Relaxed structures from a DFT study of these cases:
- the reaction O-H* + Hf(NMe2)4 → O-Hf(NMe2)3* + HNMe2 (Hf(NMe2)4 = tetrakis(dimethylamido)hafnium) at a full inhibitor layer of butanethiol (bound by BuSH + OH* → C4H9S* + H2O; 2.7 per nm²), less one molecule per cell, on amorphous TiO2 with 4.1 OH per nm²
- the reaction [C4H9S]* + Hf(NMe2)4 → NMe2* + [C4H9S]Hf(NMe2)3 (Hf(NMe2)4 = tetrakis(dimethylamido)hafnium) at a full inhibitor layer of butanethiol (bound by BuSH + OH* → C4H9S* + H2O; 2.7 per nm²), less one molecule per cell, on amorphous TiO2 with 4.1 OH per nm²
- tetrakis(dimethylamido)hafnium adsorbed on a full inhibitor layer of butanethiol (bound by BuSH + OH* → C4H9S* + H2O; 2.7 per nm²) on amorphous TiO2 with 4.1 OH per nm²
- the reaction O-H* + Hf(NMe2)4 → O-Hf(NMe2)3* + HNMe2 (Hf(NMe2)4 = tetrakis(dimethylamido)hafnium) at a full inhibitor layer of butanethiol (bound by BuSH + OH* → C4H9S* + H2O; 2.7 per nm²) on amorphous TiO2 with 4.1 OH per nm²
- tetrakis(dimethylamido)hafnium adsorbed on a full inhibitor layer of butanethiol (bound by BuSH + OH* → C4H9S* + H2O; 2.7 per nm²), less one molecule per cell, on amorphous TiO2 with 4.1 OH per nm²
- the reaction [C4H9S]* + Hf(NMe2)4 → NMe2* + [C4H9S]Hf(NMe2)3 (Hf(NMe2)4 = tetrakis(dimethylamido)hafnium) at a full inhibitor layer of butanethiol (bound by BuSH + OH* → C4H9S* + H2O; 2.7 per nm²) on amorphous TiO2 with 4.1 OH per nm²

They can include metastable forms and reference structures, such as a clean host or a free molecule. Learned potentials proposed many of the starting structures, and made any amorphous part.

A slab (C24H62HfN4O71S4Ti36), relaxed in r2SCAN+rVV10 with the first 47 atoms held:
202
Lattice="13 0 0 -6.5 11.2583 0 0 0 32.5" pbc="T T F"
O 7.145 3.862 6
O -3.152 5.491 6.403
O 4.19 3.112 6.476
O 3.922 0.177 6.751
Ti 8.773 4.061 6.781
O -2.293 8.465 6.923
O 9.6 2.466 7.042
Ti 5.65 3.967 7.07
Ti -2.344 6.75 7.476
Ti 3.905 1.723 7.724
O 5.365 5.664 7.66
Ti -2.189 10.043 7.885
O -0.652 6.258 7.987
Ti 9.406 1.253 8.396
O 8.118 4.448 8.43
O 4.618 8.38 8.356
O 4.009 11.092 8.418
O 5.609 2.754 8.466
O 7.615 0.843 8.588
O 2.293 1.978 8.579
O -0.467 9.516 8.633
O -3.709 9.711 8.83
Ti 5.281 6.845 9.042
O 4.681 0.531 9.054
O -3.212 6.684 9.059
O 7.301 7.459 9.077
O 1.489 4.777 9.332
O 6.505 10.214 9.358
Ti 4.756 9.804 9.48
Ti 6.247 1.338 9.596
Ti 8.244 5.801 9.605
Ti 0.101 5.889 9.558
Ti -5.105 9.102 9.731
O 9.809 2.031 9.945
O 3.756 6.204 9.909
Ti 1.299 1.832 10.098
Ti 0.307 9.35 10.187
O 2.165 9.78 10.227
O -0.526 1.768 10.281
O 6.402 5.481 10.282
O 0.693 7.411 10.531
Ti 2.87 4.807 10.566
O -1.097 5.112 10.661
O 4.293 3.589 10.766
O 5.373 8.192 10.752
O -0.17 11.157 10.923
O 1.778 0.325 10.963
O 6.784 2.575 11.104
Ti 10.992 1.42 11.201
O 8.912 5.049 11.16
O 4.385 10.726 11.247
O 1.795 3.105 11.307
O -1.341 8.968 11.328
O -4.418 8.751 11.436
Ti 5.791 4.278 11.469
Ti -2.44 4.94 11.838
Ti 2.694 10.107 11.922
O 1.943 5.522 12.102
O 8.833 0.688 12.227
O 10.696 3.046 12.167
O 4.659 5.62 12.337
Ti 1.539 7.319 12.279
Ti -2.865 8.573 12.297
Ti 5.121 7.536 12.4
O 3.145 8.171 12.351
O 0.957 9.345 12.444
O -2.41 6.772 12.503
Ti 2.207 0.103 12.726
Ti 7.505 1.831 12.679
Ti -0.715 10.406 12.669
O -2.667 10.556 12.745
O 6.836 6.979 12.971
O 11.933 1.179 13.089
Ti 1.888 3.451 13.179
O 6.257 3.966 13.372
O 5.594 9.069 13.384
O 6.31 0.742 13.469
O 2.313 1.698 13.483
O -5.472 10.399 13.726
O -2.107 4.774 13.776
Ti -1.434 2.977 13.887
O 0.537 6.951 13.865
O 0.288 3.615 13.964
H 0.257 6.026 13.967
O -3.707 8.201 14.046
Ti 7.348 8.348 14.019
Ti 5.563 10.855 14.021
O 8.34 2.673 14.114
O 3.189 4.144 14.212
Ti 4.726 5.099 14.201
O -1.022 9.324 14.171
O 3.69 10.525 14.284
Ti -2.836 6.459 14.399
O 4.408 6.868 14.496
H 7.26 0.317 14.957
Ti 7.457 4.292 14.996
O 8.634 5.632 14.97
H 4.56 1.913 15.081
O 10.716 2.469 15.381
Ti -0.253 8.266 15.37
O -1.564 6.897 15.543
O 1.494 8.896 15.542
O 8.012 0.35 15.581
H 2.115 1.578 15.635
O 5.97 5.094 15.637
O 6.734 7.962 15.634
Ti 9.011 1.992 15.839
Ti 2.853 10.009 15.818
H 1.742 6.348 15.858
H -4.74 10.312 16.033
S 12.667 0.257 16.15
C 4.661 1.839 16.167
H -2.528 11.066 16.15
Ti 5.049 7.334 16.253
H 5.71 1.638 16.402
H 1.156 3.968 16.397
O 8.056 3.319 16.51
O 4.078 8.793 16.536
C 2.282 1.084 16.59
H 4.392 2.81 16.588
C 3.766 0.73 16.706
H -0.154 5.098 16.698
C -5.121 11.116 16.664
C 1.774 5.97 16.882
C 0.837 4.783 17.053
H -2.946 8.203 17.092
S 3.528 5.525 17.153
H 2.004 1.803 17.367
S -0.727 9.064 17.515
H 7.68 6.061 17.568
H 1.512 6.78 17.568
H 4.025 0.517 17.749
S 9.831 0.467 17.658
H -5.203 10.732 17.684
H -0.154 2.353 17.941
H 7.439 8.462 17.938
C -2.474 8.706 17.939
H 7.583 1.338 18.107
H 6.413 4.975 18.129
H -2.953 9.678 18.059
N 5.891 7.038 18.184
H -1.339 3.589 18.302
H -2.892 5.957 18.303
C 6.877 5.95 18.306
H 5.881 9.15 18.416
C 0.71 4.275 18.482
C 8.276 0.677 18.635
C -0.361 3.199 18.6
H 4.679 3.214 18.625
C 6.553 8.3 18.562
H -1.224 6.354 18.652
H 1.92 8.889 18.699
H 1.289 10.966 18.726
H 1.678 3.895 18.821
H 3.668 8.899 18.937
H 0.471 5.114 19.144
C -2.24 6.42 19.055
C -2.616 7.885 19.211
H 7.332 5.956 19.305
H 3.215 2.613 19.409
C 2.712 8.717 19.443
H -3.661 7.953 19.543
H -0.446 2.818 19.62
C 4.187 3.1 19.59
Hf 4.301 6.295 19.64
H 6.856 8.265 19.614
H 9.242 2.179 19.824
C 8.654 1.269 19.987
N 2.647 7.382 19.989
H -2.012 8.34 20.005
H 6.07 0.024 20.196
H 4.776 2.4 20.197
H 0.548 7.355 20.179
H 2.605 9.484 20.226
N 4.039 4.372 20.257
H -2.082 4.613 20.26
H 6.866 2.394 20.36
C -2.34 5.666 20.373
H 9.309 0.568 20.514
C 7.436 1.597 20.847
H 9.646 5.721 20.779
C 1.455 7.168 20.774
C 6.532 0.398 21.113
H -1.667 6.097 21.12
H 1.414 6.142 21.143
N 5.422 6.882 21.274
H 6.492 5.083 21.453
H 4.541 8.782 21.47
H 2.547 3.706 21.603
C 3.536 4.19 21.606
H 1.421 7.847 21.64
H 0.598 10.831 21.555
H 5.728 0.656 21.805
H 7.788 2.01 21.797
H 7.454 6.537 21.791
C 6.453 6.082 21.895
C 5.319 8.168 21.928
H 6.263 8.737 21.88
H 3.443 5.148 22.123
H 4.209 3.556 22.204
H 6.273 5.963 22.975
H 5.073 8.058 22.996

A slab (C24H62HfN4O71S4Ti36), relaxed in r2SCAN+rVV10 with the first 47 atoms held:
202
Lattice="13 0 0 -6.5 11.2583 0 0 0 32.5" pbc="T T F"
O 7.145 3.862 6
O -3.152 5.491 6.403
O 4.19 3.112 6.476
O 3.922 0.177 6.751
Ti 8.773 4.061 6.781
O -2.293 8.465 6.923
O 9.6 2.466 7.042
Ti 5.65 3.967 7.07
Ti -2.344 6.75 7.476
Ti 3.905 1.723 7.724
O 5.365 5.664 7.66
Ti -2.189 10.043 7.885
O -0.652 6.258 7.987
Ti 9.406 1.253 8.396
O 8.118 4.448 8.43
O 4.618 8.38 8.356
O 4.009 11.092 8.418
O 5.609 2.754 8.466
O 7.615 0.843 8.588
O 2.293 1.978 8.579
O -0.467 9.516 8.633
O -3.709 9.711 8.83
Ti 5.281 6.845 9.042
O 4.681 0.531 9.054
O -3.212 6.684 9.059
O 7.301 7.459 9.077
O 1.489 4.777 9.332
O 6.505 10.214 9.358
Ti 4.756 9.804 9.48
Ti 6.247 1.338 9.596
Ti 8.244 5.801 9.605
Ti 0.101 5.889 9.558
Ti -5.105 9.102 9.731
O 9.809 2.031 9.945
O 3.756 6.204 9.909
Ti 1.299 1.832 10.098
Ti 0.307 9.35 10.187
O 2.165 9.78 10.227
O -0.526 1.768 10.281
O 6.402 5.481 10.282
O 0.693 7.411 10.531
Ti 2.87 4.807 10.566
O -1.097 5.112 10.661
O 4.293 3.589 10.766
O 5.373 8.192 10.752
O -0.17 11.157 10.923
O 1.778 0.325 10.963
O 6.779 2.576 11.118
Ti 10.992 1.422 11.201
O 8.911 5.046 11.159
O 4.383 10.73 11.244
O 1.79 3.107 11.305
O -1.349 8.968 11.307
O -4.409 8.766 11.443
Ti 5.784 4.284 11.474
Ti -2.442 4.939 11.838
Ti 2.7 10.102 11.927
O 1.935 5.516 12.099
O 8.835 0.687 12.226
O 10.695 3.047 12.17
O 4.648 5.62 12.335
Ti 1.539 7.316 12.275
O 3.142 8.168 12.343
Ti -2.851 8.579 12.309
Ti 5.125 7.535 12.399
O 0.954 9.342 12.44
O -2.418 6.772 12.505
Ti 2.204 0.11 12.727
Ti 7.509 1.822 12.681
Ti -0.718 10.407 12.655
O -2.664 10.578 12.732
O 6.833 6.979 12.968
O 11.92 1.182 13.095
Ti 1.874 3.464 13.178
O 6.228 3.982 13.393
O 5.605 9.085 13.354
O 6.317 0.721 13.475
O 2.311 1.712 13.469
O -2.123 4.77 13.778
O -5.473 10.42 13.752
Ti -1.453 2.98 13.902
O 0.546 6.916 13.862
O 0.272 3.614 13.972
H 0.264 5.992 13.959
Ti 7.349 8.364 14.003
Ti 5.559 10.86 14.018
O 8.317 2.68 14.114
O -3.716 8.199 14.052
O -1.079 9.25 14.098
O 3.17 4.159 14.216
Ti 4.71 5.109 14.206
O 3.679 10.501 14.237
Ti -2.854 6.457 14.401
O 4.413 6.889 14.479
H 7.263 0.32 14.91
H 4.533 1.876 15.029
Ti 7.429 4.296 15.004
O 8.624 5.621 14.974
Ti -0.265 8.24 15.316
O 10.675 2.478 15.396
O 8.01 0.345 15.543
O -1.566 6.874 15.537
O 1.471 8.913 15.468
H 2.049 1.565 15.604
O 6.718 8.006 15.615
O 5.955 5.125 15.651
Ti 2.839 10.007 15.774
Ti 8.976 1.993 15.856
H 1.732 6.409 15.936
H -2.654 11.012 15.967
C 4.63 1.752 16.11
H -4.856 10.294 16.131
S 12.599 0.311 16.155
Ti 5.043 7.347 16.241
H 5.675 1.523 16.338
O 7.992 3.305 16.517
H 1.078 4.063 16.484
O 4.032 8.78 16.532
C 3.706 0.642 16.597
C 2.242 1.075 16.556
H 4.375 2.705 16.577
C -5.206 11.151 16.706
H -0.164 5.231 16.913
C 1.798 6.036 16.961
C 0.841 4.874 17.181
S 3.549 5.545 17.161
H -3.121 8.943 17.228
H 2.046 1.819 17.336
H 7.878 6.573 17.395
S -0.728 9.048 17.452
H 3.983 0.332 17.611
H 1.581 6.858 17.646
S 9.743 0.434 17.673
H -2.45 7.417 17.817
H -5.298 10.847 17.751
C -2.408 8.503 17.931
H 7.174 8.846 17.884
H 6.914 5.226 18.002
H 7.368 0.88 18.07
H -0.225 2.5 18.093
H 5.461 3.638 18.179
C 7.172 6.271 18.179
N 5.975 7.133 18.154
H 5.56 9.19 18.523
H 1.311 10.499 18.501
C 8.134 0.281 18.568
C 0.812 4.342 18.607
C 6.395 8.487 18.562
H -1.284 3.784 18.655
C -0.303 3.324 18.809
H 1.785 3.898 18.851
H 3.206 8.629 18.856
H 4.633 2.366 19.076
H 7.678 6.351 19.148
C 5.313 3.227 19.18
H 0.683 5.183 19.3
H 1.509 8.393 19.291
C -2.725 8.915 19.361
H 6.285 2.84 19.528
H -2.621 10.002 19.461
Hf 4.575 6.182 19.62
H 6.794 8.464 19.582
H -3.78 8.683 19.555
C 2.537 8.364 19.686
H -0.287 2.899 19.815
C 8.293 0.689 20.024
H 8.448 1.773 20.089
N 4.785 4.22 20.085
N 2.867 7.067 20.23
H -0.805 8.404 20.17
H -2.007 7.138 20.332
H 9.192 0.225 20.442
H 6.172 0.717 20.423
C -1.859 8.223 20.406
H 2.62 9.16 20.445
H 0.452 10.45 20.783
C 7.078 0.278 20.854
H 0.963 6.714 21.07
H 7.038 5.201 21.201
N 5.687 6.809 21.248
C 2.027 6.715 21.349
H 3.791 2.891 21.397
C 4.563 3.676 21.406
H 7.788 6.769 21.569
H 2.273 5.717 21.719
C 6.885 6.15 21.721
H 4.554 8.53 21.658
H 5.481 3.223 21.814
C -2.16 8.698 21.82
H 6.3 8.739 21.89
H -1.989 9.774 21.911
C 5.463 8.027 21.996
H 4.248 4.46 22.099
H -3.202 8.506 22.09
H 2.144 7.427 22.183
C 7.217 0.688 22.313
H 7.346 1.77 22.405
H -1.527 8.197 22.555
H 8.088 0.213 22.771
H 6.83 5.939 22.802
H 6.337 0.406 22.895
H 5.358 7.826 23.074

A slab (C16H38O71S4Ti36), relaxed in r2SCAN+rVV10 with the first 47 atoms held:
165
Lattice="13 0 0 -6.5 11.2583 0 0 0 30" pbc="T T F"
O 7.145 3.862 6
O -3.152 5.491 6.403
O 4.19 3.112 6.476
O 3.922 0.177 6.751
Ti 8.773 4.061 6.781
O -2.293 8.465 6.923
O 9.6 2.466 7.042
Ti 5.65 3.967 7.07
Ti -2.344 6.75 7.475
Ti 3.905 1.723 7.724
O 5.365 5.664 7.66
Ti -2.189 10.043 7.885
O -0.652 6.258 7.987
Ti 9.406 1.253 8.396
O 8.118 4.448 8.43
O 4.618 8.38 8.356
O 4.009 11.092 8.418
O 5.609 2.754 8.466
O 7.615 0.843 8.588
O 2.293 1.978 8.579
O -0.467 9.516 8.633
O -3.709 9.711 8.83
Ti 5.281 6.845 9.042
O 4.681 0.531 9.054
O -3.212 6.684 9.059
O 7.301 7.459 9.077
O 1.489 4.777 9.332
O 6.505 10.214 9.357
Ti 4.756 9.804 9.48
Ti 6.247 1.338 9.596
Ti 8.244 5.801 9.605
Ti 0.101 5.889 9.558
Ti -5.105 9.102 9.731
O 9.809 2.031 9.945
O 3.756 6.204 9.909
Ti 1.299 1.832 10.098
Ti 0.307 9.35 10.187
O 2.165 9.78 10.227
O -0.526 1.768 10.281
O 6.402 5.481 10.282
O 0.693 7.411 10.531
Ti 2.87 4.807 10.566
O -1.097 5.112 10.661
O 4.293 3.589 10.766
O 5.373 8.192 10.752
O -0.17 11.157 10.923
O 1.778 0.325 10.963
O 6.785 2.574 11.097
Ti 10.99 1.418 11.2
O 8.904 5.046 11.159
O 1.807 3.08 11.341
O -1.364 8.978 11.288
O 4.383 10.72 11.258
Ti 5.797 4.264 11.45
O -4.391 8.75 11.429
Ti -2.447 4.936 11.835
Ti 2.679 10.118 11.938
O 1.945 5.523 12.096
O 8.807 0.704 12.21
O 10.691 3.046 12.158
O 4.644 5.617 12.311
Ti 1.53 7.305 12.289
O 3.132 8.166 12.336
Ti -2.839 8.575 12.319
Ti 5.084 7.533 12.382
O 0.946 9.354 12.446
O -2.416 6.766 12.508
Ti -0.734 10.412 12.644
Ti 2.169 0.083 12.725
Ti 7.48 1.832 12.687
O -2.686 10.591 12.732
O 6.794 6.958 12.992
O 11.9 1.181 13.073
Ti 1.867 3.384 13.217
O 6.223 3.938 13.352
O 6.278 0.73 13.478
O 5.517 9.002 13.462
O 2.204 1.638 13.586
O -5.55 10.344 13.642
O -2.163 4.75 13.775
Ti -1.466 2.967 13.895
O 0.577 6.915 13.896
O 0.256 3.625 13.959
H 0.32 5.985 14.011
Ti 7.324 8.325 14.026
O -1.132 9.183 14.017
Ti 5.5 10.838 13.983
O 8.302 2.692 14.107
Ti 4.699 5.045 14.136
O -3.753 8.179 14.05
O 3.2 4.064 14.248
O 3.61 10.524 14.184
Ti -2.873 6.436 14.398
O 4.246 6.793 14.512
H 7.208 0.352 14.907
Ti 7.409 4.289 15.012
O 8.592 5.616 14.98
Ti -0.324 8.252 15.315
O 10.656 2.46 15.379
O 7.965 0.367 15.528
O -1.576 6.845 15.515
O 1.403 8.918 15.533
O 5.889 5.101 15.592
O 6.754 7.964 15.684
H -4.655 10.692 15.7
Ti 8.955 1.991 15.849
Ti 2.789 10.015 15.753
H 3.933 0.612 15.95
S 12.63 0.303 16.071
Ti 5.03 7.392 16.084
H 1.874 1.989 16.164
H 0.395 4.749 16.322
O 4.045 8.847 16.421
O 7.967 3.3 16.509
C -5.139 11.192 16.539
H 4.147 3.066 16.572
H -3.223 8.633 16.71
C 3.615 0.992 16.929
C 2.105 1.216 16.902
H 1.893 6.714 16.969
H 5.468 2.09 17.224
C 4.389 2.258 17.266
C 0.272 4.554 17.392
S -0.954 9.154 17.358
H -5.181 10.489 17.373
H 0.042 3.491 17.502
H 3.867 0.208 17.648
S 9.728 0.427 17.645
H 8.249 6.867 17.553
H -0.598 5.123 17.729
C -2.689 8.647 17.663
H 2.383 4.383 17.79
H -2.283 6.548 17.815
H 7.304 0.411 17.919
H 1.755 1.591 17.87
S 4.599 6.147 17.985
C 1.823 6.442 18.031
C 1.525 4.953 18.157
H 4.152 2.618 18.271
H -3.127 9.444 18.269
H 0.983 7.018 18.441
C -2.818 7.314 18.382
C 8.722 6.896 18.541
C 8.154 0.388 18.605
H 9.09 4.764 18.635
C 3.098 6.894 18.732
H 3.206 7.977 18.706
H 1.501 9.525 18.861
H 8.179 7.656 19.114
H 8.147 1.307 19.196
H 1.414 4.701 19.219
C 8.58 5.538 19.215
H 7.531 5.249 19.3
H -2.333 7.38 19.362
C 1.582 10.416 19.493
H 3.095 6.575 19.779
H -0.518 10.674 19.848
H 2.508 10.316 20.071
H 9.015 5.548 20.218
C 0.383 10.465 20.434
H 0.035 8.334 20.493
H 7.005 0.04 21.135
C 0.209 9.156 21.192
H 1.102 8.916 21.774
H -0.638 9.199 21.879

A slab (C16H38O71S4Ti36), relaxed in r2SCAN+rVV10 with the first 47 atoms held:
165
Lattice="13 0 0 -6.5 11.2583 0 0 0 30" pbc="T T F"
O 7.145 3.862 6
O -3.152 5.491 6.403
O 4.19 3.112 6.476
O 3.922 0.177 6.751
Ti 8.773 4.061 6.781
O -2.293 8.465 6.923
O 9.6 2.466 7.042
Ti 5.65 3.967 7.07
Ti -2.344 6.75 7.475
Ti 3.905 1.723 7.724
O 5.365 5.664 7.66
Ti -2.189 10.043 7.885
O -0.652 6.258 7.987
Ti 9.406 1.253 8.396
O 8.118 4.448 8.43
O 4.618 8.38 8.356
O 4.009 11.092 8.418
O 5.609 2.754 8.466
O 7.615 0.843 8.588
O 2.293 1.978 8.579
O -0.467 9.516 8.633
O -3.709 9.711 8.83
Ti 5.281 6.845 9.042
O 4.681 0.531 9.054
O -3.212 6.684 9.059
O 7.301 7.459 9.077
O 1.489 4.777 9.332
O 6.505 10.214 9.357
Ti 4.756 9.804 9.48
Ti 6.247 1.338 9.596
Ti 8.244 5.801 9.605
Ti 0.101 5.889 9.558
Ti -5.105 9.102 9.731
O 9.809 2.031 9.945
O 3.756 6.204 9.909
Ti 1.299 1.832 10.098
Ti 0.307 9.35 10.187
O 2.165 9.78 10.227
O -0.526 1.768 10.281
O 6.402 5.481 10.282
O 0.693 7.411 10.531
Ti 2.87 4.807 10.566
O -1.097 5.112 10.661
O 4.293 3.589 10.766
O 5.373 8.192 10.752
O -0.17 11.157 10.923
O 1.778 0.325 10.963
O 6.792 2.582 11.086
Ti 10.99 1.414 11.198
O 8.911 5.051 11.161
O 1.804 3.088 11.333
O -1.342 8.967 11.334
O 4.387 10.719 11.253
Ti 5.798 4.262 11.447
O -4.424 8.725 11.43
Ti -2.44 4.93 11.837
Ti 2.682 10.122 11.937
O 1.946 5.52 12.102
O 8.819 0.702 12.209
O 10.694 3.041 12.164
O 4.65 5.623 12.312
Ti 1.539 7.313 12.289
O 3.144 8.164 12.332
Ti -2.868 8.561 12.29
Ti 5.095 7.538 12.384
O 0.958 9.347 12.449
O -2.398 6.763 12.504
Ti 2.19 0.089 12.728
Ti 7.487 1.838 12.675
Ti -0.725 10.4 12.678
O -2.686 10.538 12.751
O 6.81 6.956 12.991
O 11.912 1.175 13.073
Ti 1.88 3.406 13.207
O 6.223 3.939 13.347
O 5.556 9.015 13.446
O 6.274 0.76 13.459
O 2.272 1.66 13.548
O -5.517 10.363 13.666
O -2.127 4.752 13.777
Ti -1.456 2.96 13.894
O 0.599 6.958 13.912
O 0.274 3.596 13.961
H 0.332 6.033 14.032
O -3.713 8.191 14.037
Ti 7.35 8.326 14.014
Ti 5.521 10.842 13.994
O 8.317 2.708 14.088
Ti 4.707 5.057 14.133
O -1.007 9.336 14.18
O 3.639 10.507 14.184
O 3.198 4.094 14.255
Ti -2.834 6.443 14.394
O 4.267 6.816 14.5
H 7.228 0.344 14.888
Ti 7.431 4.306 14.987
O 8.623 5.625 14.961
O 10.665 2.438 15.375
Ti -0.255 8.27 15.398
O 7.995 0.365 15.495
O -1.543 6.87 15.505
O 5.919 5.141 15.573
O 1.476 8.904 15.626
H 4.497 2.297 15.719
O 6.789 7.961 15.671
Ti 8.955 1.993 15.834
Ti 2.857 10.016 15.78
H 2.063 1.707 15.907
H -4.77 10.41 15.869
S 12.629 0.319 16.086
Ti 5.069 7.37 16.077
H -2.587 11.188 16.113
H 0.054 4.758 16.353
O 4.117 8.844 16.431
O 7.976 3.318 16.482
C -5.188 11.086 16.614
C 4.608 1.868 16.719
C 2.199 1.059 16.775
H 5.651 1.565 16.846
H 1.804 6.6 16.846
H -3.128 8.546 16.777
C 3.674 0.676 16.882
H 0.106 3.249 17.261
C 0.216 4.332 17.347
H 2.374 4.27 17.297
H 4.401 2.66 17.444
H 8.326 6.719 17.5
S -0.874 9.022 17.507
H -5.304 10.528 17.546
S 9.713 0.428 17.661
H 1.889 1.637 17.651
C -2.621 8.522 17.745
H 3.864 0.184 17.84
H -2.225 6.417 17.836
H 0.847 11.159 17.826
C 1.581 4.734 17.891
S 4.557 6.086 17.936
C 1.764 6.247 17.885
H -0.587 4.701 17.99
H 0.886 6.722 18.342
C -2.778 7.165 18.41
H -3.069 9.303 18.365
C 8.11 0.204 18.545
C 8.756 6.749 18.507
H 7.54 2.279 18.592
H 9.129 4.619 18.639
C 2.995 6.761 18.62
H 3.043 7.85 18.59
H 1.701 4.356 18.914
H 8.19 7.512 19.055
H 7.53 5.099 19.202
C 8.581 5.394 19.179
H 1.767 10.627 19.231
H 5.623 0.8 19.33
C 7.669 1.451 19.295
H -2.326 7.196 19.408
H 2.972 6.446 19.666
H 5.61 3.246 19.864
C 6.353 1.217 20.032
H 8.447 1.761 20.001
H 8.952 5.413 20.207
C 5.806 2.502 20.64
H 6.495 0.459 20.81
H 4.873 2.324 21.177
H 6.519 2.94 21.343

A slab (C16H38O71S4Ti36), relaxed in r2SCAN+rVV10 with the first 47 atoms held:
165
Lattice="13 0 0 -6.5 11.2583 0 0 0 30" pbc="T T F"
O 7.145 3.862 6
O -3.152 5.491 6.403
O 4.19 3.112 6.476
O 3.922 0.177 6.751
Ti 8.773 4.061 6.781
O -2.293 8.465 6.923
O 9.6 2.466 7.042
Ti 5.65 3.967 7.07
Ti -2.344 6.75 7.475
Ti 3.905 1.723 7.724
O 5.365 5.664 7.66
Ti -2.189 10.043 7.885
O -0.652 6.258 7.987
Ti 9.406 1.253 8.396
O 8.118 4.448 8.43
O 4.618 8.38 8.356
O 4.009 11.092 8.418
O 5.609 2.754 8.466
O 7.615 0.843 8.588
O 2.293 1.978 8.579
O -0.467 9.516 8.633
O -3.709 9.711 8.83
Ti 5.281 6.845 9.042
O 4.681 0.531 9.054
O -3.212 6.684 9.059
O 7.301 7.459 9.077
O 1.489 4.777 9.332
O 6.505 10.214 9.357
Ti 4.756 9.804 9.48
Ti 6.247 1.338 9.596
Ti 8.244 5.801 9.605
Ti 0.101 5.889 9.558
Ti -5.105 9.102 9.731
O 9.809 2.031 9.945
O 3.756 6.204 9.909
Ti 1.299 1.832 10.098
Ti 0.307 9.35 10.187
O 2.165 9.78 10.227
O -0.526 1.768 10.281
O 6.402 5.481 10.282
O 0.693 7.411 10.531
Ti 2.87 4.807 10.566
O -1.097 5.112 10.661
O 4.293 3.589 10.766
O 5.373 8.192 10.752
O -0.17 11.157 10.923
O 1.778 0.325 10.963
O 6.791 2.581 11.09
Ti 10.99 1.415 11.199
O 8.911 5.051 11.16
O 1.803 3.088 11.332
O -1.347 8.969 11.328
O 4.387 10.72 11.251
Ti 5.797 4.264 11.449
O -4.42 8.725 11.43
Ti -2.44 4.932 11.838
Ti 2.684 10.12 11.939
O 1.944 5.52 12.101
O 8.817 0.703 12.209
O 10.694 3.042 12.164
O 4.646 5.62 12.309
Ti 1.537 7.313 12.288
O 3.142 8.165 12.331
Ti -2.866 8.562 12.296
Ti 5.095 7.536 12.384
O 0.956 9.348 12.449
O -2.4 6.763 12.509
Ti 2.188 0.092 12.73
Ti 7.487 1.836 12.676
Ti -0.727 10.4 12.672
O -2.688 10.544 12.747
O 6.808 6.953 12.993
O 11.913 1.176 13.073
Ti 1.876 3.41 13.206
O 6.215 3.94 13.354
O 5.559 9.015 13.44
O 6.272 0.755 13.458
O 2.273 1.665 13.548
O -5.517 10.364 13.67
O -2.13 4.752 13.779
Ti -1.458 2.961 13.895
O 0.591 6.949 13.906
O 0.271 3.599 13.963
H 0.324 6.023 14.023
O -3.719 8.187 14.041
Ti 7.346 8.325 14.017
Ti 5.519 10.841 13.991
O 8.312 2.711 14.088
Ti 4.704 5.057 14.133
O -1.026 9.313 14.158
O 3.636 10.503 14.167
O 3.189 4.102 14.255
Ti -2.842 6.44 14.399
O 4.267 6.821 14.489
H 7.228 0.343 14.867
Ti 7.422 4.301 14.999
O 8.62 5.615 14.971
O 10.66 2.441 15.375
Ti -0.263 8.265 15.385
O 7.998 0.359 15.471
O -1.551 6.867 15.512
H 4.437 2.266 15.584
O 5.912 5.144 15.578
O 1.471 8.898 15.6
O 6.783 7.958 15.672
Ti 8.951 1.987 15.832
Ti 2.847 10.012 15.761
H 2.027 1.706 15.9
H -4.785 10.4 15.881
S 12.614 0.307 16.091
Ti 5.058 7.369 16.072
H -2.613 11.177 16.089
H -0.052 4.738 16.372
O 4.107 8.844 16.42
O 7.96 3.299 16.49
C 4.581 1.883 16.598
C -5.2 11.082 16.621
H 5.631 1.598 16.71
C 3.667 0.689 16.838
C 2.185 1.059 16.765
H 1.744 6.572 16.793
H -3.12 8.586 16.785
H 0.063 3.212 17.247
H 2.314 4.253 17.231
H 4.385 2.704 17.295
C 0.157 4.295 17.35
H 8.358 6.76 17.486
S -0.858 9.059 17.487
H 1.889 1.636 17.646
H -5.314 10.533 17.558
S 9.695 0.415 17.653
C -2.603 8.563 17.747
H 3.895 0.234 17.807
H 7.28 0.165 17.776
C 1.535 4.71 17.849
C 1.704 6.226 17.836
H -2.192 6.461 17.843
S 4.5 6.085 17.916
H -0.627 4.636 18.032
H 0.821 6.696 18.287
C -2.754 7.205 18.413
H -3.044 9.345 18.371
C 8.076 0.244 18.519
C 8.782 6.778 18.496
H 2.965 7.847 18.529
H 9.181 4.653 18.597
C 2.926 6.758 18.573
H 7.941 2.347 18.938
H 1.691 4.336 18.869
H 1.621 10.55 19.05
C 8.614 5.41 19.145
H 8.206 7.527 19.052
H 7.567 5.101 19.15
H 5.682 1.448 19.261
H -2.311 7.239 19.414
C 7.82 1.402 19.474
H 2.894 6.458 19.623
C 6.412 1.346 20.071
H 8.975 5.416 20.177
H -0.385 10.453 20.223
H 8.569 1.389 20.272
H 6.282 2.222 20.712
C 6.122 0.078 20.865
H 5.146 0.136 21.349
H 0.371 11.18 21.646
